Relaxed structures from a DFT study of these cases:
- Ti on In's site with added H near the interface of amorphous HfO2 on amorphous In2O3
- Ti on In's site near the interface of amorphous HfO2 on amorphous In2O3

They can include metastable forms and reference structures, such as a clean host or a free molecule. Learned potentials proposed many of the starting structures, and made any amorphous part.

A periodic cell (HHf40In51O158Ti), relaxed in r2SCAN:
251
Lattice="11 0 0 0 11 0 0 0 26.2338" pbc="T T T"
O 10.885 9.504 0.016
Hf 7.716 8.164 0.216
O 5.849 9.488 0.244
Hf 5.534 5.515 0.317
O 9.525 7.171 0.272
O 10.992 4.588 0.393
In 9.848 0.252 0.632
O 1.072 0.849 0.567
In 1.788 5.727 0.609
O 3.863 6.499 0.559
O 7.742 0.876 0.743
O 2.721 3.701 0.995
O 2.801 9.688 1.122
In 5.741 0.361 1.39
In 0.762 2.93 1.407
In 4.349 8.331 1.46
O 3.786 1.289 1.594
O 6.483 7.246 1.679
O 8.65 9.344 1.688
O 9.902 2.009 1.887
In 10.69 8.348 1.915
In 7.927 2.881 2.04
O 5.578 4.631 2.09
O 1.472 7.276 2.109
In 2.122 0.165 2.453
O 6.104 2.031 2.649
In 4.194 3.085 2.696
O 0.997 4.778 2.89
O 8.262 4.755 2.987
O 0.177 10.216 3.06
O 5.613 10.154 3.196
O 1.362 1.972 3.28
In 6.514 5.935 3.449
O 4.231 7.514 3.429
In 7.464 9.148 3.353
In 10.138 5.371 3.629
In 2.349 6.459 3.801
O 9.988 7.496 3.778
In 10.284 1.45 3.91
O 8.243 2.006 4.102
O 3.497 4.514 4.17
O 2.641 10.57 4.503
In 6.324 0.94 4.591
O 4.34 1.989 4.646
In 1.571 3.617 4.649
O 7.124 7.564 4.567
O 10.42 3.45 4.768
In 4.2 9.05 4.882
In 0.753 9.596 5.027
O 7.865 10.418 4.953
O 2.214 8.064 5.31
O 6.409 4.974 5.398
In 8.283 3.567 5.54
O 1.27 5.602 5.556
O 10.688 0.488 5.692
O 9.187 5.507 5.674
In 8.921 7.541 5.721
In 4.784 3.692 5.822
In 3.2 0.869 6.141
O 5.051 10.641 6.139
O 6.675 2.352 6.248
O 1.83 2.556 6.418
O 10.327 8.928 6.483
O 4.604 7.902 6.69
In 8.959 10.602 6.678
In 10.758 4.957 6.979
In 2.622 6.742 7.01
In 6.013 6.331 7.088
O 4.17 5.196 7.215
O 7.498 7.935 7.277
O 9.646 3.138 7.421
In 0.312 1.614 7.516
O 4.194 2.342 7.486
O 1.863 10.913 7.617
In 5.698 9.361 7.902
In 6.008 1.447 8.017
O 1.555 5.038 8.13
O 7.378 10.796 8.102
O 10.089 6.498 8.244
O 10.101 0.139 8.402
In 2.963 3.635 8.558
O 7.252 5.321 8.586
O 1.71 7.727 8.595
In 0.389 9.318 8.565
O 4.702 0.006 8.995
In 8.303 7.194 9.107
O 1.453 2.22 9.341
In 8.711 3.504 9.337
O 5.745 7.778 9.31
O 6.801 2.609 9.489
In 2.625 0.418 9.594
In 0.683 6.101 9.688
O 9.608 8.865 9.682
O 10.397 4.438 10.028
In 8.598 10.801 10.011
O 4.064 4.295 10.147
In 6.057 4.532 10.154
O 1.342 10.022 10.438
O 9.334 1.807 10.665
O 6.81 9.749 10.801
In 5.277 0.156 11.106
In 0.311 2.908 11.099
Ti 5.589 7.976 11.141
O 7.937 7.323 11.17
H 4.31 9.526 11.164
O 3.538 1.277 11.293
O 3.667 7.385 11.322
O 7.781 4.275 11.368
O 0.546 7.183 11.442
O 1.675 4.712 11.521
O 5.749 6.086 11.644
In 9.748 8.281 11.787
In 2.099 8.648 11.793
In 3.664 5.385 11.965
O 9.077 10.282 12.055
O 6.676 0.987 12.377
In 8.149 2.501 12.39
O 0.951 1.613 12.729
In 7.698 5.908 12.716
O 10.226 3.706 12.886
In 0.245 5.52 12.925
In 3.026 2.293 13.051
O 4.495 3.728 13.087
O 5.84 8.578 13.067
In 7.27 10.138 13.245
In 10.543 0.03 13.271
O 0.234 9.07 13.3
O 9.541 6.818 13.38
O 3.126 9.077 13.554
O 9.255 1.564 13.978
O 7.153 3.37 14.142
O 1.638 3.912 14.209
O 4.002 6.079 14.152
O 3.676 1.014 14.567
Hf 0.107 2.679 14.579
O 6.77 5.946 14.558
O 0.799 6.423 14.743
Hf 4.52 8.08 14.676
O 8.726 9.249 14.676
Hf 5.423 4.29 14.806
In 2.249 10.445 14.821
O 6.911 0.337 15.133
O 0.512 0.572 15.126
Hf 10.47 8.036 15.105
Hf 2.454 5.506 15.518
Hf 7.953 2.189 15.613
O 9.665 3.638 15.64
O 1.22 8.838 15.72
O 6.188 8.403 15.763
O 3.612 3.848 15.919
O 3.874 9.761 16.069
Hf 4.938 0.619 16.179
O 5.915 2.596 16.276
O 9.244 6.526 16.253
O 3.363 7.194 16.308
Hf 7.171 6.831 16.42
Hf 8.092 10.063 16.478
O 9.16 0.816 16.581
O 0.892 2.482 16.6
O 5.721 5.358 16.693
O 10.05 9.34 16.88
Hf 9.403 4.741 17.286
Hf 0.112 0.787 17.384
O 1.777 5.075 17.371
Hf 2.3 8.535 17.377
O 8.053 3.228 17.48
O 6.257 10.705 17.463
O 3.671 1.175 17.611
Hf 2.585 3.13 17.643
O 7.817 8.365 17.74
O 1.533 10.425 17.865
Hf 6.257 3.99 18.001
O 0.691 7.498 18.137
O 7.664 5.621 18.239
O 4.412 3.452 18.553
O 10.629 4.464 18.781
Hf 9.941 8.619 18.802
O 8.498 10.368 18.808
O 1.514 1.682 18.945
O 10.097 1.559 19.03
Hf 6.583 9.671 19.114
O 3.186 9.046 19.203
Hf 2.938 0.158 19.366
Hf 1.227 5.836 19.37
O 5.846 7.84 19.385
O 2.143 3.899 19.635
O 3.169 6.27 19.587
O 9.075 7.193 19.892
O 4.98 10.729 19.898
Hf 0.253 2.934 20.127
O 6.15 4.47 20.083
Hf 7.159 6.401 20.212
O 10.521 9.894 20.24
Hf 8.958 0.593 20.416
Hf 4.103 3.673 20.523
Hf 4.043 7.673 20.525
O 7.221 1.793 20.585
O 0.527 7.417 20.66
O 3.682 1.705 20.777
O 7.2 10.235 21.049
O 0.301 4.913 21.185
O 1.947 10.748 21.207
O 9.598 2.483 21.332
O 8.444 5.132 21.292
Hf 5.637 0.774 21.527
O 5.498 6.648 21.527
Hf 0.864 9.098 21.733
Hf 7.464 3.482 21.825
Hf 9.914 6.532 21.838
O 1.106 2.467 21.988
O 3.211 4.721 21.985
O 7.818 7.592 21.985
O 5.389 2.85 22.144
O 2.8 8.054 22.061
O 9.342 0.115 22.362
O 10.026 8.524 22.641
O 4.273 10.925 22.725
Hf 2.488 1.061 22.818
Hf 8.057 9.555 22.876
Hf 1.33 4.446 23.022
O 6.483 4.771 23.209
O 0.638 6.449 23.229
Hf 10.247 1.777 23.276
Hf 6.529 6.789 23.391
O 6.8 0.31 23.51
O 8.225 2.757 23.501
Hf 4.456 4.398 23.616
O 6.176 8.821 23.637
O 0.83 0.588 23.814
O 3.01 2.819 23.817
O 1.169 9.029 23.826
O 9.186 6.286 23.896
O 10.762 3.649 23.998
O 4.599 6.427 24.01
Hf 2.645 7.307 24.024
O 2.516 5.231 24.501
Hf 5.048 10.302 24.534
Hf 10.481 7.872 24.691
O 8.591 9.017 24.799
O 3.154 0.428 24.868
O 3.541 8.915 24.914
O 9.38 1.108 25.013
Hf 7.454 1.761 25.099
In 9.404 4.742 25.314
O 4.979 3.895 25.519
O 6.899 6.561 25.451
O 5.5 1.136 25.578
O 1.29 7.378 25.616
Hf 1.8 10.085 25.563
In 3.547 2.246 25.879
O 7.862 3.576 26.171

A periodic cell (HHf40In51O158Ti, charge +1, net moment 1 μB), relaxed in r2SCAN:
251
Lattice="11 0 0 0 11 0 0 0 26.2338" pbc="T T T"
O 10.88 9.507 0.015
Hf 7.713 8.168 0.223
O 5.841 9.487 0.249
Hf 5.546 5.513 0.307
O 9.517 7.169 0.267
O 10.984 4.584 0.4
O 3.864 6.487 0.536
In 9.839 0.256 0.626
O 1.073 0.846 0.565
In 1.784 5.716 0.612
O 7.738 0.885 0.735
O 2.719 3.699 0.992
O 2.791 9.683 1.125
In 5.74 0.358 1.391
In 0.763 2.924 1.409
In 4.334 8.318 1.434
O 3.787 1.284 1.59
O 6.494 7.223 1.659
O 8.658 9.354 1.682
O 9.912 2.004 1.887
In 10.704 8.354 1.911
In 7.936 2.87 2.032
O 5.58 4.628 2.078
O 1.48 7.267 2.108
In 2.133 0.163 2.461
O 6.106 2.037 2.64
In 4.199 3.082 2.689
O 0.997 4.763 2.893
O 8.237 4.694 3.117
O 0.192 10.21 3.075
O 5.634 10.164 3.219
O 1.366 1.962 3.289
In 6.467 5.959 3.442
O 4.26 7.493 3.406
In 7.494 9.163 3.361
In 10.15 5.373 3.632
In 2.365 6.448 3.795
O 9.976 7.489 3.754
In 10.302 1.425 3.915
O 8.262 1.947 4.075
O 3.5 4.513 4.167
O 2.681 10.547 4.498
In 6.341 0.936 4.563
O 4.341 1.982 4.639
O 7.114 7.575 4.565
In 1.58 3.604 4.651
O 10.424 3.442 4.796
In 4.237 9.041 4.858
In 0.787 9.582 5.037
O 7.872 10.388 4.999
O 2.24 8.045 5.313
In 8.265 3.607 5.413
O 6.384 4.99 5.379
O 1.275 5.589 5.556
O 10.731 0.47 5.705
O 9.192 5.519 5.704
In 8.927 7.553 5.686
In 4.776 3.691 5.808
In 3.201 0.859 6.13
O 6.696 2.396 6.199
O 5.099 10.682 6.172
O 1.846 2.556 6.44
O 10.366 8.887 6.511
O 4.632 7.901 6.656
In 9.014 10.586 6.684
In 10.761 4.892 6.963
In 6.022 6.314 7.049
In 2.616 6.705 6.996
O 4.185 5.185 7.242
O 7.511 7.88 7.299
In 0.337 1.591 7.54
O 4.221 2.325 7.478
O 9.652 3.089 7.467
O 1.902 10.882 7.624
In 6.035 1.386 7.87
In 5.723 9.353 7.852
O 1.549 4.99 8.129
O 7.429 10.772 8.14
O 10.185 6.463 8.264
O 10.164 0.08 8.425
In 2.966 3.596 8.531
O 7.27 5.239 8.614
In 0.44 9.241 8.565
O 1.831 7.665 8.69
In 8.398 7.104 9.048
O 4.734 10.975 9.023
In 8.683 3.471 9.34
O 5.681 7.8 9.283
O 1.491 2.18 9.382
In 2.671 0.37 9.604
O 6.633 2.43 9.599
In 0.715 6.008 9.735
O 9.601 8.811 9.705
In 8.691 10.805 9.992
O 10.362 4.404 10.104
In 6.007 4.516 10.148
H 3.339 7.602 10.116
O 4.014 4.285 10.171
O 1.348 9.999 10.419
O 9.31 1.816 10.658
In 5.589 0.777 10.839
O 6.613 9.853 10.86
In 0.326 2.846 11.111
O 7.792 7.366 11.117
O 3.578 7.628 11.065
Ti 5.929 8.031 11.061
O 3.626 1.174 11.326
O 7.718 4.294 11.373
O 1.656 4.77 11.511
O 0.475 7.163 11.461
O 5.663 6.11 11.608
In 9.674 8.261 11.799
In 1.902 8.698 11.913
In 3.635 5.433 11.957
O 8.978 10.256 12.047
In 8.261 2.594 12.448
O 6.745 1.133 12.46
O 0.985 1.605 12.783
In 7.548 5.89 12.757
O 10.207 3.672 12.896
In 0.18 5.506 12.931
In 3.052 2.264 13.024
O 5.759 8.594 12.98
O 4.477 3.761 13.122
In 7.122 10.204 13.233
O 9.4 6.782 13.326
O 0.18 9.013 13.306
O 3.138 9.177 13.485
In 10.283 10.863 13.558
O 3.648 6.282 13.93
O 9.255 1.581 14.038
O 7.233 3.444 14.228
O 1.598 3.967 14.194
O 6.434 6.01 14.502
O 3.68 1.047 14.601
Hf 0.147 2.652 14.576
Hf 4.494 8.094 14.61
O 8.811 9.391 14.62
O 0.648 6.372 14.81
In 2.241 10.486 14.805
Hf 5.428 4.188 14.863
O 6.899 0.323 15.135
O 0.488 0.546 15.178
Hf 10.429 7.998 15.168
Hf 2.4 5.519 15.475
O 6.244 8.464 15.59
Hf 7.974 2.154 15.668
O 9.696 3.584 15.69
O 1.206 8.845 15.694
O 3.594 3.887 15.897
O 3.855 9.745 16.051
Hf 4.932 0.608 16.206
O 9.069 6.477 16.16
O 5.912 2.561 16.284
O 3.415 7.172 16.274
Hf 7.065 6.839 16.428
Hf 8.054 10.001 16.496
O 9.169 0.742 16.609
O 0.957 2.479 16.571
O 5.723 5.288 16.717
O 9.932 9.085 16.907
Hf 9.362 4.745 17.279
Hf 2.347 8.546 17.331
Hf 0.131 0.846 17.422
O 1.787 5.082 17.362
O 8.057 3.201 17.512
O 6.277 10.755 17.492
O 3.637 1.145 17.611
Hf 2.595 3.155 17.647
O 7.56 8.354 17.7
O 1.425 10.38 17.917
Hf 6.277 3.968 18.063
O 0.758 7.476 18.083
O 7.643 5.617 18.266
O 4.423 3.418 18.556
O 10.622 4.49 18.748
O 8.547 10.276 18.82
O 1.5 1.698 18.944
Hf 10.116 8.63 18.928
O 10.071 1.598 19.026
Hf 6.586 9.669 19.13
O 3.191 9.053 19.166
Hf 1.244 5.843 19.334
Hf 2.928 0.157 19.387
O 5.81 7.864 19.439
O 2.142 3.91 19.621
O 3.175 6.275 19.589
O 9.041 7.273 19.869
O 4.966 10.729 19.91
Hf 0.234 2.966 20.128
O 6.129 4.489 20.104
Hf 7.14 6.431 20.226
O 10.557 9.994 20.319
Hf 8.952 0.594 20.416
Hf 4.098 3.677 20.529
Hf 4.025 7.688 20.537
O 7.213 1.816 20.569
O 0.468 7.518 20.566
O 3.669 1.712 20.778
O 7.205 10.259 21.047
O 0.3 4.961 21.149
O 1.972 10.75 21.219
O 9.589 2.505 21.33
O 8.447 5.157 21.27
Hf 5.637 0.786 21.531
O 5.473 6.655 21.538
Hf 7.465 3.503 21.823
Hf 9.9 6.565 21.834
Hf 0.878 9.129 21.783
O 1.105 2.5 21.971
O 3.205 4.732 21.975
O 7.809 7.601 21.988
O 5.383 2.86 22.14
O 2.771 8.071 22.065
O 9.306 0.154 22.373
O 10.016 8.551 22.645
O 4.271 10.945 22.729
Hf 2.49 1.09 22.819
Hf 8.047 9.58 22.889
Hf 1.323 4.476 23.002
O 6.479 4.792 23.194
O 0.655 6.495 23.168
Hf 10.239 1.803 23.276
Hf 6.506 6.811 23.393
O 6.793 0.328 23.511
O 8.215 2.782 23.502
Hf 4.451 4.412 23.61
O 6.163 8.843 23.625
O 0.818 0.602 23.782
O 3.011 2.835 23.812
O 9.213 6.298 23.884
O 1.163 9.046 23.854
O 10.757 3.682 23.979
O 4.585 6.44 24.011
Hf 2.633 7.317 24.039
O 2.501 5.24 24.487
Hf 5.037 10.316 24.536
Hf 10.47 7.891 24.697
O 8.581 9.031 24.804
O 3.142 0.445 24.862
O 3.534 8.927 24.924
O 9.378 1.138 25.015
Hf 7.445 1.782 25.099
In 9.405 4.762 25.318
O 6.902 6.57 25.433
O 4.985 3.896 25.503
O 5.496 1.141 25.579
O 1.266 7.351 25.61
Hf 1.797 10.11 25.58
In 3.553 2.256 25.877
O 7.855 3.601 26.18

A periodic cell (HHf40In51O158Ti, charge +2), relaxed in r2SCAN:
251
Lattice="11 0 0 0 11 0 0 0 26.2338" pbc="T T T"
O 10.882 9.504 0.01
Hf 7.729 8.145 0.219
Hf 5.614 5.457 0.323
O 9.535 7.166 0.276
O 5.835 9.462 0.275
O 10.991 4.589 0.404
In 1.819 5.698 0.549
O 3.919 6.421 0.536
In 9.839 0.248 0.628
O 1.075 0.846 0.568
O 7.735 0.891 0.746
O 2.731 3.682 0.996
O 2.783 9.681 1.113
In 5.745 0.337 1.4
In 0.77 2.921 1.395
In 4.296 8.285 1.364
O 3.801 1.273 1.599
O 6.56 7.171 1.657
O 8.673 9.366 1.673
O 9.919 2.005 1.887
In 10.736 8.341 1.884
In 7.936 2.855 2.029
O 5.62 4.596 2.109
O 1.517 7.248 2.072
In 2.138 0.164 2.442
O 6.117 2.014 2.655
In 4.213 3.071 2.688
O 1.004 4.761 2.895
O 0.22 10.198 3.071
O 8.247 4.665 3.163
O 1.383 1.967 3.287
O 5.672 10.177 3.268
In 6.472 5.973 3.45
O 4.293 7.5 3.366
In 7.531 9.165 3.354
In 10.166 5.386 3.615
O 9.997 7.498 3.739
In 2.395 6.446 3.761
In 10.328 1.442 3.91
O 8.286 1.931 4.077
O 3.521 4.522 4.158
O 2.72 10.568 4.502
In 6.373 0.94 4.572
In 1.595 3.62 4.636
O 7.142 7.587 4.561
O 4.375 2.002 4.654
O 10.44 3.448 4.818
In 4.278 9.057 4.815
In 0.825 9.59 5.016
O 7.9 10.373 5.021
O 2.28 8.055 5.266
In 8.269 3.64 5.356
O 6.397 5.019 5.398
O 1.298 5.612 5.541
O 10.774 0.492 5.696
O 9.212 5.537 5.684
In 8.952 7.569 5.682
In 4.795 3.716 5.806
In 3.249 0.881 6.131
O 6.745 2.409 6.202
O 5.157 10.72 6.188
O 1.908 2.589 6.42
O 10.397 8.912 6.484
O 4.665 7.939 6.627
In 9.056 10.607 6.672
In 10.78 4.936 6.944
In 2.641 6.737 6.962
In 6.042 6.341 7.082
O 4.197 5.221 7.225
O 7.547 7.917 7.278
In 0.391 1.656 7.506
O 4.263 2.364 7.489
O 9.725 3.128 7.507
O 1.952 10.926 7.623
In 5.76 9.37 7.83
In 6.077 1.414 7.876
O 1.566 5.018 8.116
O 7.489 10.789 8.205
O 10.137 6.47 8.26
O 10.243 0.132 8.371
In 3.009 3.655 8.53
In 0.477 9.296 8.536
O 7.289 5.241 8.618
O 1.78 7.707 8.584
O 4.775 10.998 9.002
In 8.37 7.161 9.079
O 5.776 7.713 9.187
In 8.751 3.578 9.347
O 1.536 2.226 9.364
In 2.698 0.408 9.6
O 6.685 2.426 9.606
In 0.743 6.096 9.681
O 9.634 8.882 9.663
In 8.852 10.925 9.942
O 4.047 4.329 10.172
In 6.04 4.479 10.163
O 10.42 4.505 10.151
O 1.388 10.022 10.424
O 9.414 1.883 10.63
In 5.58 0.767 10.844
Ti 5.669 7.93 10.97
In 0.398 2.933 11.089
O 7.816 7.423 11.131
O 6.213 9.723 11.09
O 3.626 1.19 11.338
O 7.801 4.31 11.318
O 3.798 7.629 11.276
O 0.543 7.214 11.42
O 1.727 4.803 11.541
O 5.746 6.053 11.658
In 9.716 8.289 11.756
In 2.045 8.662 11.844
In 3.692 5.48 12
O 8.987 10.289 11.968
O 6.856 1.117 12.354
In 8.301 2.63 12.431
O 0.968 1.597 12.709
In 7.652 5.926 12.708
O 10.245 3.69 12.889
In 0.217 5.53 12.889
H 4.93 9.193 12.894
In 3.047 2.278 13.064
O 4.492 3.74 13.086
In 7.215 10.242 13.236
In 10.492 0.024 13.254
O 9.493 6.814 13.3
O 5.676 8.709 13.299
O 0.183 9.082 13.262
O 3.138 9.1 13.556
O 9.266 1.553 13.987
O 7.175 3.417 14.159
O 1.634 3.884 14.196
O 3.907 6.108 14.169
O 6.716 5.978 14.545
O 3.668 0.991 14.582
Hf 0.121 2.648 14.598
O 8.668 9.256 14.623
O 0.741 6.409 14.715
Hf 5.407 4.292 14.821
In 2.216 10.448 14.843
Hf 4.38 8.061 14.942
O 6.88 0.342 15.111
O 0.478 0.547 15.107
Hf 10.43 8.03 15.106
Hf 2.378 5.454 15.52
Hf 7.939 2.193 15.618
O 9.673 3.611 15.645
O 1.204 8.802 15.696
O 3.592 3.848 15.926
O 6.107 8.353 15.856
O 3.795 9.741 16.134
Hf 4.913 0.645 16.207
O 9.227 6.51 16.216
O 5.895 2.583 16.266
Hf 7.165 6.804 16.439
O 3.269 7.13 16.419
Hf 8.068 10.061 16.465
O 9.133 0.805 16.573
O 0.897 2.447 16.589
O 5.708 5.341 16.695
O 10.01 9.306 16.832
Hf 9.402 4.73 17.285
Hf 0.076 0.796 17.407
O 1.685 5.03 17.358
Hf 2.192 8.522 17.441
O 6.237 10.697 17.442
O 8.037 3.225 17.467
O 3.635 1.17 17.62
Hf 2.561 3.124 17.671
O 7.811 8.357 17.73
O 1.463 10.412 17.882
Hf 6.247 3.984 18.019
O 0.604 7.47 18.138
O 7.659 5.615 18.231
O 4.398 3.443 18.554
O 10.588 4.444 18.802
Hf 9.875 8.618 18.793
O 8.474 10.368 18.787
O 1.485 1.682 18.948
O 10.065 1.56 19.034
Hf 6.555 9.67 19.113
O 3.14 9.055 19.21
Hf 2.909 0.156 19.389
Hf 1.184 5.818 19.39
O 5.826 7.838 19.366
O 3.118 6.292 19.543
O 2.126 3.896 19.642
O 9.047 7.195 19.895
O 4.959 10.724 19.891
Hf 0.227 2.924 20.148
O 6.135 4.467 20.079
Hf 7.139 6.4 20.222
O 10.483 9.88 20.232
Hf 8.934 0.582 20.423
Hf 4.093 3.659 20.532
Hf 4.017 7.665 20.508
O 7.202 1.79 20.584
O 0.51 7.395 20.666
O 3.661 1.694 20.779
O 7.189 10.227 21.041
O 0.281 4.894 21.194
O 1.913 10.752 21.207
O 9.575 2.468 21.344
O 8.429 5.123 21.283
Hf 5.625 0.766 21.531
O 5.474 6.649 21.503
Hf 0.84 9.088 21.722
Hf 7.453 3.478 21.832
Hf 9.897 6.519 21.847
O 1.088 2.455 21.996
O 3.198 4.718 21.98
O 7.799 7.578 21.991
O 2.784 8.06 22.041
O 5.373 2.842 22.143
O 9.33 0.106 22.367
O 10.013 8.511 22.636
O 4.257 10.912 22.722
Hf 2.472 1.055 22.826
Hf 8.05 9.545 22.881
Hf 1.323 4.433 23.03
O 6.461 4.777 23.195
O 0.647 6.442 23.223
Hf 10.235 1.767 23.286
Hf 6.486 6.797 23.382
O 6.786 0.321 23.504
O 8.216 2.779 23.52
Hf 4.442 4.394 23.618
O 6.166 8.83 23.635
O 0.818 0.585 23.834
O 2.994 2.817 23.815
O 1.16 9.03 23.811
O 9.21 6.272 23.899
O 10.762 3.634 24.01
O 4.564 6.431 23.964
Hf 2.63 7.307 24
O 2.505 5.223 24.516
Hf 5.035 10.3 24.53
Hf 10.48 7.863 24.684
O 8.591 9.008 24.795
O 3.15 0.424 24.862
O 3.535 8.903 24.923
O 9.356 1.111 25.018
Hf 7.433 1.765 25.097
In 9.409 4.729 25.313
O 6.895 6.567 25.419
O 4.995 3.866 25.507
Hf 1.784 10.087 25.547
O 5.495 1.111 25.587
O 1.294 7.383 25.61
In 3.551 2.233 25.877
O 7.831 3.614 26.196

A periodic cell (HHf40In51O158Ti, charge +4), relaxed in r2SCAN:
251
Lattice="11 0 0 0 11 0 0 0 26.2338" pbc="T T T"
O 10.896 9.495 0.026
Hf 7.735 8.173 0.215
Hf 5.59 5.467 0.309
O 9.537 7.171 0.28
O 5.862 9.482 0.257
O 0.02 4.564 0.379
In 1.857 5.664 0.492
In 9.835 0.238 0.606
O 1.101 0.814 0.575
O 3.915 6.457 0.563
O 7.748 0.896 0.728
O 2.738 3.671 0.995
O 2.766 9.594 1.179
In 5.774 0.342 1.396
In 0.779 2.885 1.364
In 4.4 8.303 1.426
O 3.81 1.251 1.593
O 6.543 7.251 1.708
O 8.663 9.374 1.687
O 9.931 1.985 1.868
In 10.687 8.357 1.907
In 7.953 2.851 2.017
O 5.61 4.603 2.088
O 1.409 7.125 2.102
In 2.159 0.148 2.467
O 6.132 2.014 2.654
In 4.221 3.056 2.684
O 0.963 4.777 2.886
O 8.269 4.671 3.095
O 0.23 10.19 3.086
O 5.664 10.148 3.236
O 1.39 1.979 3.268
In 6.533 5.924 3.427
O 4.258 7.515 3.413
In 7.499 9.095 3.361
In 10.135 5.412 3.638
O 9.904 7.518 3.736
In 2.419 6.45 3.801
In 10.327 1.413 3.882
O 8.292 1.931 4.074
O 3.491 4.504 4.137
O 2.703 10.566 4.517
In 6.37 0.909 4.568
O 4.371 1.979 4.635
In 1.581 3.617 4.638
O 7.077 7.538 4.619
O 10.442 3.442 4.774
In 4.261 9.052 4.873
O 7.886 10.34 5.01
In 0.816 9.609 5.055
O 6.415 4.934 5.348
O 2.264 8.056 5.304
In 8.296 3.584 5.423
O 1.262 5.61 5.518
O 10.742 0.497 5.689
O 9.187 5.539 5.673
In 8.917 7.581 5.719
In 4.778 3.691 5.789
In 3.251 0.875 6.142
O 6.75 2.349 6.199
O 5.128 10.674 6.169
O 1.894 2.588 6.412
O 10.364 8.919 6.492
O 4.639 7.935 6.731
In 9.013 10.622 6.681
In 6.056 6.334 6.928
In 10.749 4.968 6.955
In 2.64 6.734 6.995
O 4.194 5.229 7.16
O 7.475 7.942 7.294
In 0.357 1.667 7.479
O 4.257 2.377 7.461
O 9.641 3.162 7.451
O 1.944 10.908 7.605
In 6.09 1.467 7.924
In 5.736 9.418 7.869
O 1.543 5.022 8.098
O 7.484 10.824 8.24
O 10.052 6.454 8.294
O 10.225 0.158 8.354
In 2.961 3.618 8.511
In 0.449 9.309 8.522
O 7.209 5.335 8.578
O 1.717 7.693 8.585
O 4.787 0.121 9.011
In 8.273 7.237 9.114
O 1.461 2.211 9.308
In 8.689 3.597 9.343
In 2.667 0.395 9.597
O 6.67 2.529 9.614
O 5.92 8.201 9.551
O 9.628 8.911 9.647
In 0.706 6.079 9.677
In 8.884 10.945 9.968
O 4.013 4.37 10.096
O 10.393 4.466 10.104
In 6.005 4.561 10.122
O 1.346 10.026 10.405
O 9.383 1.898 10.627
In 5.374 0.926 10.911
In 0.366 2.875 11.081
O 3.454 1.519 11.227
O 7.925 7.398 11.161
Ti 5.335 7.949 11.232
O 7.743 4.315 11.341
O 3.54 7.386 11.283
O 0.51 7.14 11.432
O 4.634 9.892 11.366
O 1.649 4.679 11.541
O 5.663 6.075 11.621
In 9.743 8.265 11.751
In 1.97 8.655 11.815
In 3.614 5.333 11.975
O 8.948 10.218 11.982
O 6.927 0.876 12.152
H 4.272 9.904 12.274
In 8.245 2.584 12.406
In 7.615 5.992 12.674
O 0.888 1.548 12.754
O 10.198 3.665 12.882
In 0.181 5.493 12.899
O 5.917 8.474 13.048
In 2.937 2.314 13.111
O 4.495 3.675 13.065
O 0.247 9.059 13.241
In 7.209 10.126 13.321
O 9.496 6.821 13.375
In 10.387 10.922 13.392
O 3.163 9.106 13.502
O 9.226 1.529 13.993
O 7.122 3.248 14.133
O 3.928 6.07 14.099
O 1.617 3.872 14.188
O 3.684 0.968 14.534
O 6.717 5.858 14.518
Hf 0.089 2.627 14.579
O 8.819 9.346 14.627
O 0.771 6.38 14.725
Hf 4.456 8.034 14.701
Hf 5.415 4.2 14.798
In 2.216 10.441 14.788
O 6.889 0.284 15.104
Hf 10.415 7.931 15.111
O 0.488 0.546 15.164
Hf 2.431 5.455 15.497
Hf 7.947 2.141 15.641
O 9.629 3.568 15.645
O 6.202 8.354 15.628
O 1.143 8.852 15.716
O 3.597 3.803 15.886
O 3.833 9.717 16.064
Hf 4.915 0.606 16.192
O 9.175 6.431 16.182
O 5.902 2.541 16.276
O 3.332 7.176 16.27
Hf 7.138 6.745 16.381
Hf 8.091 10.02 16.492
O 9.178 0.739 16.595
O 0.905 2.505 16.582
O 5.701 5.295 16.678
O 9.916 9.005 16.911
Hf 9.381 4.694 17.293
Hf 0.125 0.854 17.423
O 1.811 5.057 17.368
Hf 2.319 8.558 17.364
O 8.038 3.177 17.5
O 6.283 10.733 17.457
O 3.609 1.116 17.587
O 7.583 8.347 17.64
Hf 2.592 3.121 17.654
Hf 6.256 3.96 18.025
O 1.371 10.353 17.953
O 0.778 7.455 18.107
O 7.657 5.601 18.221
O 4.422 3.387 18.553
O 10.642 4.473 18.764
O 8.561 10.256 18.804
O 1.506 1.688 18.942
O 10.072 1.593 19.026
Hf 10.165 8.617 18.956
Hf 6.592 9.678 19.123
O 3.202 9.056 19.166
Hf 2.932 0.157 19.403
Hf 1.263 5.824 19.352
O 5.842 7.859 19.407
O 2.154 3.897 19.633
O 3.196 6.265 19.595
O 9.049 7.272 19.845
O 4.981 10.73 19.898
Hf 0.244 2.955 20.138
O 6.137 4.489 20.076
Hf 7.161 6.415 20.208
O 10.556 9.993 20.347
Hf 8.958 0.587 20.42
Hf 4.108 3.677 20.524
Hf 4.042 7.691 20.524
O 7.223 1.807 20.573
O 0.472 7.516 20.579
O 3.683 1.705 20.777
O 7.217 10.252 21.04
O 0.316 4.957 21.165
O 1.982 10.749 21.223
O 9.598 2.497 21.333
O 8.465 5.151 21.254
Hf 5.645 0.788 21.528
O 5.506 6.677 21.52
Hf 7.484 3.496 21.812
Hf 9.909 6.562 21.841
Hf 0.886 9.134 21.794
O 1.115 2.496 21.983
O 3.219 4.731 21.986
O 7.835 7.59 21.986
O 5.395 2.864 22.136
O 2.788 8.069 22.052
O 9.308 0.155 22.38
O 10.031 8.545 22.659
O 4.281 10.94 22.732
Hf 2.497 1.082 22.829
Hf 8.064 9.575 22.887
Hf 1.338 4.465 23.006
O 6.494 4.795 23.183
O 0.666 6.49 23.191
Hf 10.253 1.796 23.276
Hf 6.53 6.809 23.395
O 6.803 0.33 23.51
O 8.23 2.8 23.507
Hf 4.475 4.398 23.601
O 6.188 8.838 23.634
O 0.825 0.592 23.783
O 3.026 2.827 23.821
O 9.218 6.294 23.894
O 1.187 9.041 23.857
O 10.777 3.674 23.993
O 4.598 6.432 23.982
Hf 2.664 7.322 24.016
O 2.512 5.241 24.512
Hf 5.055 10.314 24.528
Hf 10.489 7.881 24.699
O 8.608 9.036 24.809
O 3.15 0.416 24.878
O 3.562 8.907 24.942
O 9.385 1.148 25.016
Hf 7.45 1.781 25.083
In 9.408 4.739 25.304
O 6.905 6.578 25.449
O 5 3.881 25.5
O 5.507 1.13 25.582
O 1.306 7.374 25.621
Hf 1.823 10.067 25.598
In 3.578 2.231 25.871
O 7.844 3.618 26.185
